Relaxed structures from a DFT study of the midpoint of the slip by 1/6[11-2] on (111) in a random fcc Cu0.917In0.083 alloy

They can include metastable forms and reference structures, such as a clean host or a free molecule. Learned potentials proposed many of the starting structures, and made any amorphous part.

The alloy (Cu66In6), relaxed in r2SCAN with the slip held at 50% of its length:
72
Lattice="7.7634 -4.4822 0 0 8.9644 0 -0.647 0.3735 12.7278" pbc="T T T"
Cu 4.515 -1.16 1.028
Cu 5.922 5.519 1.127
Cu 3.129 5.61 1.065
Cu 7.169 -1.195 1.236
Cu 0.674 1.089 1.248
In 5.778 1.151 1.153
Cu 4.435 3.485 1.242
Cu 3.149 1.241 1.307
Cu 1.907 3.412 1.268
Cu 7.168 3.36 1.258
Cu 0.662 5.584 1.261
Cu 1.918 7.794 1.323
In 4.472 6.29 3.172
Cu 7.197 -2.664 3.286
Cu 3.242 -0.317 3.287
Cu 5.853 -0.323 3.335
Cu 1.922 1.869 3.337
Cu 5.84 4.024 3.308
Cu 0.617 4.122 3.334
Cu 0.664 8.575 3.333
Cu 4.487 1.901 3.394
Cu 7.128 1.893 3.396
Cu 3.14 4.037 3.37
Cu 1.851 6.335 3.366
Cu 2.011 0.342 5.326
Cu 7.103 4.732 5.348
Cu 4.525 0.418 5.433
Cu 5.807 2.591 5.449
Cu 0.769 2.702 5.361
In 5.913 -1.856 5.532
Cu 7.186 0.473 5.457
Cu 3.239 2.599 5.462
Cu 4.496 4.754 5.459
Cu 1.958 4.894 5.454
Cu 0.665 7.114 5.46
Cu 3.193 7.107 5.456
In 0.712 1.088 7.443
Cu 3.328 1.118 7.528
Cu 5.829 1.128 7.529
Cu 4.512 3.328 7.546
Cu 7.07 3.281 7.535
Cu 1.999 3.451 7.544
Cu 3.24 5.607 7.541
Cu 1.988 7.773 7.54
Cu 4.513 -1.104 7.601
Cu 7.202 -0.957 7.613
Cu 5.729 5.487 7.588
Cu 0.681 5.647 7.555
Cu 3.214 -0.368 9.583
Cu 5.789 -0.293 9.617
Cu 7.116 1.824 9.634
Cu 4.537 1.888 9.612
Cu 5.782 4.046 9.645
Cu 3.263 4.144 9.644
Cu 1.937 6.337 9.64
Cu 4.446 6.363 9.634
Cu 2.046 1.97 9.655
Cu 0.707 4.185 9.688
Cu 0.599 8.448 9.657
In 7.067 -2.572 9.792
Cu 4.564 0.371 11.599
Cu 5.874 2.628 11.65
Cu 1.959 4.815 11.739
Cu 4.514 4.854 11.739
Cu 3.233 7.015 11.671
In 1.917 0.369 11.816
Cu 7.112 0.365 11.776
Cu 3.303 2.677 11.771
Cu 0.635 6.99 11.8
Cu 5.715 -1.796 11.854
Cu 0.64 2.716 11.906
Cu 7.002 4.823 11.879

The alloy (Cu66In6), relaxed in r2SCAN with the slip held at 50% of its length:
72
Lattice="7.7634 -4.4822 0 0 8.9644 0 0 -0.747 12.7307" pbc="T T T"
Cu 6.518 -3.723 1.017
Cu 3.791 5.226 0.96
Cu 5.094 -1.565 1.128
Cu 0.016 2.919 1.145
Cu 2.595 3.004 1.144
Cu 5.145 3.094 1.112
Cu 1.318 5.179 1.124
Cu 1.291 0.78 1.185
Cu 3.84 0.794 1.248
In 6.456 0.752 1.205
Cu 2.563 7.406 1.193
Cu 0.036 7.541 1.153
Cu 0.047 0.722 3.242
In 5.111 5.164 3.155
Cu 3.869 -1.428 3.304
Cu 6.495 -1.382 3.287
Cu 2.557 0.725 3.32
Cu 3.814 2.859 3.328
Cu 6.472 2.871 3.3
Cu 1.286 3.016 3.279
Cu 2.522 5.253 3.29
Cu 1.3 7.469 3.303
Cu 0.062 5.257 3.431
Cu 5.116 0.736 3.456
Cu 2.656 -0.777 5.323
Cu 1.408 1.594 5.319
Cu 7.744 3.611 5.313
Cu 5.137 3.623 5.444
Cu 2.608 3.784 5.4
Cu 1.332 6.005 5.448
Cu 3.845 5.986 5.442
In 6.558 -2.976 5.5
Cu 5.172 -0.716 5.46
Cu 3.874 1.475 5.47
Cu 6.457 1.465 5.462
Cu 0.074 3.83 5.451
In 1.351 -0.02 7.405
Cu 3.976 -0.01 7.538
Cu 6.477 0.006 7.543
Cu 7.723 2.163 7.519
Cu 2.638 2.341 7.509
Cu 1.332 4.535 7.536
Cu 3.885 4.484 7.52
Cu 2.65 6.661 7.529
Cu 5.173 -2.237 7.598
Cu 5.158 2.195 7.55
Cu 0.072 2.408 7.597
Cu 6.367 4.357 7.569
Cu 3.883 -1.492 9.588
Cu 6.414 -1.414 9.644
Cu 7.753 0.713 9.631
Cu 5.179 0.755 9.644
Cu 2.691 0.86 9.616
Cu 6.434 2.904 9.641
Cu 3.911 3.025 9.624
Cu 1.359 3.069 9.643
Cu 2.59 5.227 9.631
Cu 5.084 5.241 9.636
Cu 1.261 7.333 9.61
In 7.708 -3.698 9.748
Cu 5.195 -0.745 11.706
Cu 6.462 1.495 11.712
Cu 0.008 3.703 11.702
Cu 2.589 3.727 11.701
Cu 5.179 3.751 11.704
Cu 3.878 5.929 11.706
Cu 6.39 -2.932 11.83
In 2.574 -0.747 11.764
Cu 1.315 1.591 11.841
Cu 3.931 1.574 11.763
Cu 7.697 3.644 11.794
Cu 1.252 5.874 11.76

The alloy (Cu66In6), relaxed in r2SCAN with the slip held at 50% of its length:
72
Lattice="7.7634 -4.4822 0 0 8.9644 0 0.647 0.3735 12.7248" pbc="T T T"
Cu 5.092 -1.51 1.07
Cu 7.769 -1.541 1.126
Cu 1.277 0.757 1.149
In 6.46 0.787 1.1
Cu 2.583 2.995 1.144
Cu 7.812 3.041 1.145
Cu 1.339 5.194 1.1
Cu 3.832 5.194 1.063
Cu 6.482 5.215 1.089
Cu 3.829 0.794 1.179
Cu 5.143 3.082 1.164
Cu 2.574 7.398 1.16
Cu 7.837 -3.028 3.143
Cu 3.864 -0.714 3.191
Cu 6.452 -0.691 3.224
Cu 2.56 1.49 3.203
Cu 1.241 3.744 3.194
Cu 2.489 5.937 3.239
Cu 1.354 8.208 3.196
Cu 5.128 1.529 3.32
Cu 7.794 1.531 3.295
Cu 3.78 3.652 3.282
Cu 6.545 3.683 3.276
In 5.132 5.919 3.26
Cu 0.574 0.217 5.281
Cu 3.301 0.37 5.265
Cu 2.101 2.745 5.283
In 7.205 -1.88 5.424
Cu 5.823 0.397 5.42
Cu 7.076 2.551 5.441
Cu 0.743 4.946 5.41
Cu 3.277 4.925 5.427
Cu 1.949 7.119 5.393
Cu 4.48 -1.813 5.493
Cu 4.546 2.599 5.458
Cu 5.791 4.729 5.53
In 1.991 1.102 7.352
Cu 3.27 -1.18 7.522
Cu 4.624 1.095 7.504
Cu 7.128 1.116 7.51
Cu 0.723 3.52 7.547
Cu 3.299 3.461 7.504
Cu 1.975 5.657 7.518
Cu 0.594 7.77 7.487
Cu 7.025 -3.459 7.57
Cu 5.833 -1.125 7.57
Cu 5.81 3.31 7.568
Cu 4.531 5.616 7.553
Cu 5.738 -2.601 9.65
Cu 1.888 -0.509 9.579
Cu 4.527 -0.386 9.555
Cu 7.067 -0.301 9.601
Cu 5.823 1.868 9.618
Cu 3.345 1.973 9.58
Cu 7.074 4.043 9.632
Cu 4.558 4.146 9.642
Cu 2.016 4.192 9.622
Cu 0.628 6.317 9.593
Cu 3.229 6.351 9.638
In 0.61 1.914 9.729
Cu 5.839 0.36 11.645
In 3.213 0.366 11.714
Cu 7.106 2.638 11.663
Cu 0.664 4.82 11.653
Cu 3.25 4.858 11.724
Cu 5.822 4.871 11.737
Cu 1.884 7.002 11.734
Cu 4.522 7.029 11.725
Cu 7.05 -1.835 11.827
Cu 1.975 2.716 11.825
Cu 4.582 2.692 11.759
Cu 8.327 4.794 11.807

The alloy (Cu66In6), relaxed in r2SCAN with the slip held at 50% of its length:
72
Lattice="7.7634 -4.4822 0 0 8.9644 0 -0.647 0.3735 12.7229" pbc="T T T"
Cu 5.084 -1.485 1.05
Cu 3.826 5.191 1.006
In 6.468 0.772 1.105
Cu 0.001 2.937 1.143
Cu 2.577 2.991 1.123
Cu 5.139 3.069 1.097
Cu 1.348 5.198 1.087
Cu 6.491 5.209 1.056
Cu 0.059 7.512 1.119
Cu 1.265 0.762 1.167
Cu 3.825 0.796 1.171
Cu 2.579 7.418 1.164
Cu 1.323 -0.757 3.199
Cu 3.848 -0.687 3.245
Cu 0.056 1.47 3.199
Cu 2.58 1.483 3.203
Cu 3.812 3.644 3.215
Cu 6.488 3.643 3.177
Cu 1.278 3.754 3.184
In 5.102 5.919 3.161
Cu 2.501 5.963 3.222
Cu 6.49 -0.685 3.298
Cu 5.131 1.513 3.287
Cu 0.041 5.999 3.275
Cu 1.43 2.321 5.19
Cu 0.009 8.827 5.183
Cu 2.57 0.023 5.305
Cu 3.9 2.246 5.339
Cu 6.496 2.172 5.311
Cu 2.666 4.508 5.297
Cu 1.308 6.717 5.329
Cu 5.107 0.074 5.378
Cu 5.213 4.35 5.391
Cu 0.119 4.54 5.368
Cu 3.774 6.776 5.402
In 6.511 -2.202 5.493
In 0.792 1.043 7.372
Cu 7.037 3.331 7.442
Cu 1.942 3.453 7.447
Cu 4.598 -1.149 7.524
Cu 3.397 1.069 7.47
Cu 5.833 1.173 7.506
Cu 4.46 3.331 7.529
Cu 3.206 5.572 7.516
Cu 0.65 5.693 7.524
Cu 2.074 7.735 7.465
Cu 7.149 -0.904 7.619
Cu 5.666 5.501 7.597
Cu 3.238 -0.381 9.528
Cu 5.758 -0.293 9.611
Cu 7.095 1.835 9.592
Cu 4.527 1.878 9.604
Cu 2.057 1.983 9.559
Cu 5.782 4.03 9.609
Cu 3.261 4.148 9.61
Cu 0.727 4.193 9.623
Cu 1.941 6.349 9.618
Cu 4.434 6.373 9.627
Cu 0.602 8.435 9.55
In 7.081 -2.579 9.709
Cu 4.54 0.373 11.643
Cu 7.137 0.337 11.654
In 1.912 0.37 11.701
Cu 5.813 2.632 11.653
Cu 3.279 2.694 11.724
Cu 1.957 4.852 11.698
Cu 4.534 4.872 11.695
Cu 0.6 6.998 11.716
Cu 3.231 7.039 11.701
Cu 5.76 -1.83 11.813
Cu 0.666 2.709 11.821
Cu 7.04 4.784 11.783

The alloy (Cu66In6), relaxed in r2SCAN with the slip held at 50% of its length:
72
Lattice="7.7634 -4.4822 0 0 8.9644 0 0 -0.747 12.7383" pbc="T T T"
Cu 6.502 -3.758 1.029
Cu 5.081 -1.483 1.013
Cu 3.826 5.192 0.982
Cu 2.575 -1.554 1.141
Cu 1.269 0.757 1.149
Cu 3.823 0.81 1.146
In 6.464 0.775 1.082
Cu 0.003 2.934 1.131
Cu 2.579 2.994 1.112
Cu 5.138 3.074 1.083
Cu 1.346 5.196 1.073
Cu 0.059 7.506 1.1
In 5.118 -3.045 3.12
Cu 1.31 -0.759 3.185
Cu 3.864 -0.693 3.174
Cu 0.071 1.459 3.188
Cu 2.574 1.491 3.189
Cu 6.487 3.646 3.167
Cu 3.8 3.651 3.218
Cu 1.274 3.758 3.178
Cu 2.5 5.966 3.21
Cu 6.497 -0.7 3.262
Cu 5.125 1.516 3.273
Cu 0.029 6.005 3.269
Cu 7.743 -4.62 5.213
Cu 2.637 -0.023 5.199
Cu 1.423 2.358 5.209
Cu 3.84 -2.218 5.344
Cu 5.16 0.038 5.323
Cu 3.876 2.219 5.334
Cu 6.449 2.202 5.313
Cu 2.619 4.532 5.311
Cu 0.08 4.58 5.344
Cu 1.321 6.741 5.319
Cu 5.141 4.364 5.354
In 6.576 -2.233 5.471
In 1.343 0.774 7.291
Cu 2.632 -1.542 7.399
Cu 3.957 0.714 7.407
Cu 6.47 0.744 7.417
Cu 5.157 2.905 7.424
Cu 7.73 2.892 7.376
Cu 2.651 3.103 7.426
Cu 3.9 5.245 7.429
Cu 1.345 5.291 7.435
Cu 6.375 -3.907 7.476
Cu 5.167 -1.48 7.506
Cu 0.077 3.178 7.567
Cu 3.865 -1.502 9.544
Cu 1.26 7.326 9.514
Cu 6.419 -1.415 9.618
Cu 7.75 0.706 9.554
Cu 5.168 0.764 9.566
Cu 2.688 0.852 9.592
Cu 6.43 2.922 9.558
Cu 3.91 3.038 9.6
Cu 1.374 3.061 9.642
Cu 2.591 5.223 9.589
Cu 5.091 5.268 9.613
In 7.721 -3.72 9.733
Cu 5.18 -0.736 11.63
Cu 6.459 1.509 11.622
In 2.553 -0.759 11.705
Cu 3.931 1.577 11.717
Cu 0.021 3.703 11.652
Cu 2.609 3.732 11.696
Cu 5.189 3.754 11.682
Cu 1.247 5.873 11.699
Cu 3.875 5.913 11.686
Cu 6.405 -2.939 11.811
Cu 1.316 1.591 11.828
Cu 7.686 3.644 11.78

The alloy (Cu66In6), relaxed in r2SCAN with the slip held at 50% of its length:
72
Lattice="7.7634 -4.4822 0 0 8.9644 0 0.647 0.3735 12.7348" pbc="T T T"
Cu 3.813 5.19 0.93
Cu 5.066 -1.473 1.006
Cu 2.561 2.979 1.04
Cu 6.49 5.207 1.033
Cu 7.785 -1.554 1.108
Cu 1.279 0.755 1.13
Cu 3.832 0.815 1.125
In 6.477 0.778 1.087
Cu 5.133 3.074 1.056
Cu 1.353 5.19 1.082
Cu 2.576 7.422 1.132
Cu 0.062 7.505 1.126
In 5.099 5.917 3.096
Cu 7.831 -3.03 3.166
Cu 3.87 -0.684 3.165
Cu 6.503 -0.707 3.244
Cu 2.577 1.494 3.163
Cu 3.792 3.649 3.168
Cu 6.481 3.644 3.167
Cu 1.277 3.746 3.162
Cu 2.497 5.975 3.201
Cu 1.317 8.212 3.187
Cu 5.136 1.52 3.262
Cu 7.797 1.524 3.28
Cu 2.645 -0.012 5.192
Cu 1.419 2.329 5.198
Cu 7.742 4.346 5.209
Cu 5.172 0.042 5.311
Cu 7.841 0.091 5.334
Cu 3.885 2.227 5.3
Cu 6.459 2.206 5.327
Cu 5.137 4.368 5.329
Cu 2.61 4.527 5.273
Cu 1.32 6.747 5.327
Cu 3.833 6.755 5.336
In 6.567 -2.239 5.434
In 1.333 0.719 7.305
Cu 3.972 0.741 7.378
Cu 6.483 0.747 7.421
Cu 5.161 2.935 7.407
Cu 7.731 2.906 7.42
Cu 2.648 3.086 7.358
Cu 3.877 5.241 7.387
Cu 1.338 5.282 7.414
Cu 2.633 7.416 7.416
Cu 5.175 -1.479 7.483
Cu 7.852 -1.326 7.513
Cu 6.364 5.095 7.471
Cu 3.873 -0.756 9.429
Cu 2.684 1.614 9.434
Cu 6.422 -0.684 9.547
Cu 5.181 1.492 9.499
Cu 7.758 1.46 9.513
Cu 6.412 3.641 9.513
Cu 1.404 3.83 9.522
Cu 3.917 3.764 9.477
Cu 2.582 6 9.526
Cu 5.058 5.961 9.494
Cu 1.276 8.123 9.603
In 7.698 -2.956 9.681
Cu 4.525 -1.929 11.636
Cu 5.861 0.415 11.639
Cu 7.13 2.65 11.628
Cu 0.671 4.827 11.646
Cu 3.211 4.817 11.63
In 3.226 0.366 11.666
Cu 1.882 2.647 11.701
Cu 4.577 2.697 11.666
Cu 5.82 4.873 11.653
Cu 7.064 -1.787 11.844
Cu 8.361 4.782 11.836
Cu 1.905 6.989 11.75

The alloy (Cu66In6), relaxed in r2SCAN with the slip held at 50% of its length:
72
Lattice="7.7637 -4.4824 0 0 8.9647 0 -0.647 0.3735 12.7302" pbc="T T T"
Cu 3.295 1.086 1.132
Cu 0.578 1.164 1.131
Cu 2.036 3.316 1.07
Cu 5.795 -3.339 1.237
Cu 7.054 -1.165 1.187
Cu 4.503 -1.15 1.24
Cu 1.945 -1.002 1.181
Cu 4.569 3.356 1.218
In 0.707 5.606 1.208
Cu 3.335 5.612 1.165
Cu 5.758 1.051 1.353
Cu 7.091 3.51 1.382
Cu 3.296 4.182 3.22
Cu 7.035 -2.657 3.334
Cu 4.534 -2.606 3.34
Cu 3.299 -0.401 3.296
Cu 5.814 -0.424 3.336
In 1.945 1.866 3.276
Cu 4.602 1.886 3.329
Cu 0.525 4.077 3.328
Cu 2.003 6.463 3.326
Cu 0.597 8.538 3.347
Cu 7.09 1.865 3.41
Cu 5.796 4.114 3.378
Cu 4.581 0.356 5.342
Cu 5.829 -1.875 5.445
Cu 1.836 0.243 5.357
Cu 7.052 0.339 5.449
Cu 3.356 2.657 5.376
In 1.94 4.87 5.435
Cu 4.597 4.903 5.433
Cu 3.29 -1.797 5.455
Cu 0.578 2.536 5.507
Cu 5.829 2.616 5.455
Cu 7.08 4.833 5.452
Cu 0.559 7.11 5.468
In 3.12 1.043 7.399
Cu 5.813 -3.341 7.542
Cu 5.875 1.09 7.497
Cu 4.537 3.459 7.499
Cu 1.854 7.728 7.545
Cu 4.578 -1.175 7.551
Cu 7.111 -1.131 7.563
Cu 0.515 1.083 7.563
Cu 7.072 3.349 7.558
Cu 1.896 3.383 7.623
Cu 0.597 5.589 7.606
Cu 3.275 5.639 7.608
Cu 7.105 -2.598 9.647
Cu 0.651 -0.368 9.626
Cu 7.203 1.867 9.644
Cu 5.857 4.213 9.628
Cu 1.962 6.333 9.637
Cu 4.547 -2.61 9.669
Cu 3.206 -0.484 9.677
Cu 5.853 -0.442 9.655
Cu 1.834 1.877 9.68
In 4.511 1.86 9.676
Cu 0.651 4.109 9.653
Cu 3.211 4.182 9.668
Cu 7.15 0.267 11.689
Cu -0.543 0.422 11.737
Cu 2.006 0.39 11.726
Cu 0.633 2.606 11.725
Cu 1.935 4.903 11.723
Cu 0.81 7.153 11.666
Cu 3.289 -1.862 11.762
Cu 5.854 -1.923 11.768
Cu 3.108 2.702 11.809
Cu 4.479 4.938 11.782
Cu 4.561 0.276 11.868
In 5.885 2.687 11.94

The alloy (Cu66In6), relaxed in r2SCAN with the slip held at 50% of its length:
72
Lattice="7.7637 -4.4824 0 0 8.9647 0 0 -0.7471 12.7324" pbc="T T T"
Cu 1.287 0.813 0.982
Cu 3.966 0.759 1.028
Cu 6.442 -3.721 1.083
Cu 5.165 -1.561 1.117
Cu 7.718 -1.584 1.068
Cu 2.639 -1.382 1.122
Cu 2.617 2.942 1.128
Cu 6.421 0.588 1.241
Cu 5.166 3.022 1.234
Cu 3.923 5.212 1.16
In 1.274 5.267 1.187
Cu 0.048 7.693 1.282
Cu 7.696 -3.76 3.25
In 2.569 0.742 3.225
Cu 1.201 3.045 3.241
Cu 3.939 -1.558 3.286
Cu 6.467 -1.499 3.251
Cu 5.212 0.774 3.309
Cu 3.932 3.076 3.286
Cu 5.211 5.239 3.299
Cu 1.253 7.356 3.346
Cu 7.695 0.735 3.445
Cu 6.465 2.976 3.359
Cu 2.659 5.293 3.383
Cu 2.496 -0.873 5.333
Cu 5.237 -0.765 5.309
Cu 6.487 -2.985 5.392
Cu 7.699 -0.787 5.421
Cu 3.978 1.517 5.362
Cu 7.734 3.723 5.416
Cu 5.246 3.789 5.418
Cu 1.226 1.416 5.464
Cu 6.458 1.511 5.452
In 2.577 3.733 5.466
Cu 1.204 5.99 5.481
Cu 3.949 6.041 5.455
In 3.774 -0.089 7.387
Cu 5.235 -2.298 7.529
Cu 1.166 -0.039 7.535
Cu 6.528 -0.024 7.471
Cu 0 2.232 7.525
Cu 7.713 2.238 7.546
Cu 5.17 2.344 7.482
Cu 6.461 4.509 7.512
Cu 2.503 6.604 7.548
Cu 2.534 2.246 7.627
Cu 1.241 4.471 7.61
Cu 3.916 4.522 7.616
Cu 7.757 -3.71 9.615
Cu 6.508 -1.557 9.614
In 5.175 0.748 9.65
Cu 6.5 3.094 9.605
Cu 0.093 5.236 9.638
Cu 1.296 7.477 9.619
Cu 3.852 -1.614 9.675
Cu 2.484 0.751 9.677
Cu 1.289 2.99 9.651
Cu 3.85 3.051 9.66
Cu 2.597 5.207 9.659
Cu 5.189 5.23 9.657
Cu 6.475 -3.017 11.715
Cu 2.637 -0.715 11.718
Cu 0.067 -0.647 11.694
Cu 1.3 1.532 11.718
Cu 0.008 3.649 11.695
Cu 2.602 3.742 11.724
Cu 1.433 6.065 11.702
Cu 5.192 -0.871 11.786
Cu 3.817 1.55 11.796
Cu 5.148 3.786 11.752
Cu 3.904 5.948 11.775
In 6.585 1.536 11.945

The alloy (Cu66In6), relaxed in r2SCAN with the slip held at 50% of its length:
72
Lattice="7.7637 -4.4824 0 0 8.9647 0 0.647 0.3735 12.7327" pbc="T T T"
Cu 1.288 0.755 1.049
Cu 3.929 0.756 1.031
Cu 2.606 2.989 1.027
Cu 7.742 -1.589 1.129
Cu 5.192 -1.53 1.107
Cu 2.644 -1.383 1.099
Cu 6.458 5.215 1.119
In 1.281 5.254 1.143
Cu 3.939 5.281 1.064
Cu 6.415 0.635 1.187
Cu 5.144 3.029 1.167
Cu 7.79 3.116 1.302
Cu 3.885 3.828 3.084
Cu 7.664 -3.066 3.238
Cu 3.987 -0.764 3.18
Cu 6.486 -0.819 3.215
In 2.592 1.519 3.223
Cu 5.255 1.483 3.151
Cu 5.173 5.977 3.21
Cu 2.628 6.104 3.208
Cu 6.416 3.717 3.292
Cu 1.272 8.183 3.31
Cu 7.727 1.488 3.363
Cu 1.215 3.734 3.359
Cu 4.612 2.645 5.209
Cu 3.074 0.167 5.333
Cu 5.898 0.378 5.258
Cu 4.618 -1.783 5.403
Cu 7.166 -1.848 5.403
Cu 0.595 0.357 5.449
Cu 7.09 2.636 5.438
In 3.257 4.873 5.399
Cu 5.913 4.947 5.398
Cu 0.594 4.823 5.482
Cu 1.794 7.059 5.453
Cu 1.916 2.539 5.565
In 4.414 1.061 7.294
Cu 5.807 3.47 7.432
Cu 7.106 -3.333 7.522
Cu 3.147 -1.239 7.517
Cu 5.874 -1.163 7.51
Cu 7.172 1.087 7.473
Cu 0.595 7.82 7.542
Cu 1.811 1.059 7.573
Cu 0.646 3.339 7.564
Cu 3.195 3.388 7.613
Cu 1.907 5.574 7.59
Cu 4.569 5.653 7.578
Cu 5.838 -2.599 9.64
Cu 4.485 -0.471 9.63
Cu 1.936 -0.376 9.625
Cu 7.146 -0.443 9.625
Cu 0.638 1.886 9.648
In 5.813 1.869 9.596
Cu 1.942 4.101 9.65
Cu 4.512 4.184 9.623
Cu 7.149 4.213 9.589
Cu 0.746 6.333 9.62
Cu 3.252 6.336 9.624
Cu 3.132 1.872 9.656
Cu 4.557 -1.868 11.729
Cu 7.12 -1.897 11.75
Cu 3.27 0.41 11.71
Cu 0.714 0.466 11.727
Cu 1.942 2.63 11.732
Cu 4.469 2.661 11.748
Cu 0.648 4.748 11.695
Cu 3.258 4.869 11.674
Cu 5.805 4.916 11.725
Cu 2.088 7.175 11.681
Cu 5.822 0.27 11.765
In 7.238 2.661 11.89

The alloy (Cu66In6), relaxed in r2SCAN with the slip held at 50% of its length:
72
Lattice="7.7637 -4.4824 0 0 8.9647 0 -0.647 0.3735 12.7176" pbc="T T T"
Cu 3.926 0.746 1.038
Cu 1.282 0.759 1.038
Cu 2.615 2.99 1.044
Cu 5.191 -1.528 1.105
Cu 2.643 -1.395 1.09
Cu -0.034 2.91 1.123
Cu 6.465 5.223 1.113
In 1.3 5.263 1.113
Cu 3.95 5.264 1.101
Cu 6.408 0.652 1.188
Cu 5.139 3.017 1.183
Cu 0.017 7.594 1.218
Cu 5.197 -2.981 3.209
Cu 3.962 -0.794 3.165
Cu 6.455 -0.782 3.241
Cu -0.081 1.458 3.242
In 2.581 1.501 3.22
Cu 5.256 1.48 3.202
Cu 6.462 3.735 3.236
Cu 3.924 3.829 3.171
Cu 1.245 8.159 3.21
Cu 1.171 3.732 3.276
Cu -0.041 5.98 3.286
Cu 2.64 6.069 3.258
Cu 2.562 -0.23 5.187
Cu 4.085 2.291 5.229
Cu 6.446 -2.223 5.343
Cu 0.016 -0.003 5.344
Cu 5.131 -0.009 5.29
Cu 6.496 2.277 5.317
Cu 5.294 4.522 5.294
Cu 1.197 6.731 5.335
Cu 3.957 -2.241 5.352
Cu 1.155 2.217 5.445
Cu -0.149 4.504 5.372
In 2.573 4.474 5.419
In 3.092 1.071 7.266
Cu 5.941 1.054 7.392
Cu 4.534 3.458 7.414
Cu 5.783 -3.339 7.491
Cu 4.576 -1.162 7.513
Cu 7.121 -1.156 7.518
Cu 7.083 3.336 7.484
Cu 0.67 5.567 7.509
Cu 1.852 7.756 7.5
Cu 0.477 1.087 7.569
Cu 3.259 5.671 7.624
Cu 1.855 3.371 7.662
In 4.528 1.851 9.541
Cu 4.546 -2.597 9.647
Cu 7.101 -2.584 9.635
Cu 3.185 -0.474 9.619
Cu 5.857 -0.44 9.594
Cu 7.22 1.851 9.553
Cu 0.638 4.115 9.642
Cu 3.229 4.173 9.627
Cu 5.861 4.214 9.551
Cu 1.949 6.339 9.615
Cu 0.637 8.593 9.597
Cu 1.838 1.863 9.66
Cu 0.78 7.176 11.647
Cu 3.261 -1.875 11.726
Cu 5.831 -1.889 11.733
Cu 4.526 0.269 11.742
Cu 7.114 0.277 11.668
Cu 1.976 0.404 11.698
Cu -0.579 0.467 11.694
Cu 0.653 2.638 11.722
Cu 3.183 2.649 11.737
Cu 1.98 4.865 11.661
Cu 4.52 4.918 11.725
In 5.922 2.657 11.837

The alloy (Cu66In6), relaxed in r2SCAN with the slip held at 50% of its length:
72
Lattice="7.7637 -4.4824 0 0 8.9647 0 0 -0.7471 12.736" pbc="T T T"
Cu 3.936 0.75 1.003
Cu 1.286 0.761 1.005
Cu 2.615 2.999 1.004
Cu 6.462 -3.752 1.106
Cu 7.729 -1.578 1.085
Cu 5.188 -1.541 1.095
Cu 2.642 -1.382 1.056
In 1.293 5.275 1.06
Cu 3.948 5.261 1.072
Cu 6.408 0.644 1.186
Cu 5.144 3.014 1.17
Cu 0.015 7.596 1.231
Cu 3.93 3.825 3.14
Cu 5.189 -2.984 3.211
Cu 7.686 -3.031 3.218
Cu 1.242 -0.797 3.214
Cu 3.954 -0.78 3.153
Cu 6.464 -0.803 3.208
In 2.593 1.496 3.171
Cu 5.253 1.495 3.197
Cu 1.18 3.721 3.202
Cu 2.636 6.089 3.199
Cu 7.723 1.49 3.279
Cu 6.448 3.734 3.254
Cu 2.485 -0.145 5.23
Cu 5.216 -0.022 5.214
Cu 4.016 2.308 5.242
Cu 7.727 -4.501 5.336
Cu 6.478 -2.255 5.338
Cu 3.946 -2.178 5.321
Cu 7.693 -0.044 5.315
Cu 6.472 2.248 5.326
In 2.583 4.506 5.324
Cu 5.253 4.529 5.332
Cu 1.196 6.738 5.327
Cu 1.229 2.16 5.403
In 3.747 0.731 7.252
Cu 6.518 0.741 7.334
Cu 2.533 -1.627 7.401
Cu 5.212 -1.554 7.428
Cu 7.731 2.965 7.422
Cu 5.193 3.055 7.419
Cu 6.465 -3.739 7.473
Cu 7.746 -1.506 7.454
Cu 1.167 0.684 7.464
Cu 2.527 3.042 7.514
Cu 1.235 5.23 7.465
Cu 3.932 5.247 7.505
Cu 3.83 -1.61 9.589
Cu 6.494 -1.616 9.608
In 5.188 0.679 9.589
Cu 0.003 0.772 9.636
Cu 2.5 0.794 9.636
Cu 1.286 3 9.608
Cu 3.885 3.073 9.597
Cu 6.504 3.105 9.575
Cu 0.079 5.222 9.575
Cu 2.585 5.222 9.563
Cu 5.183 5.23 9.636
Cu 1.29 7.515 9.553
Cu 2.615 3.754 11.627
Cu 1.434 6.079 11.612
Cu 6.474 -3.035 11.74
Cu 7.753 -0.856 11.65
Cu 0.075 -0.659 11.698
Cu 2.633 -0.698 11.669
Cu 1.299 1.524 11.705
Cu 3.831 1.549 11.727
Cu 5.159 3.79 11.721
Cu 3.902 5.966 11.715
Cu 5.179 -0.875 11.758
In 6.577 1.534 11.86
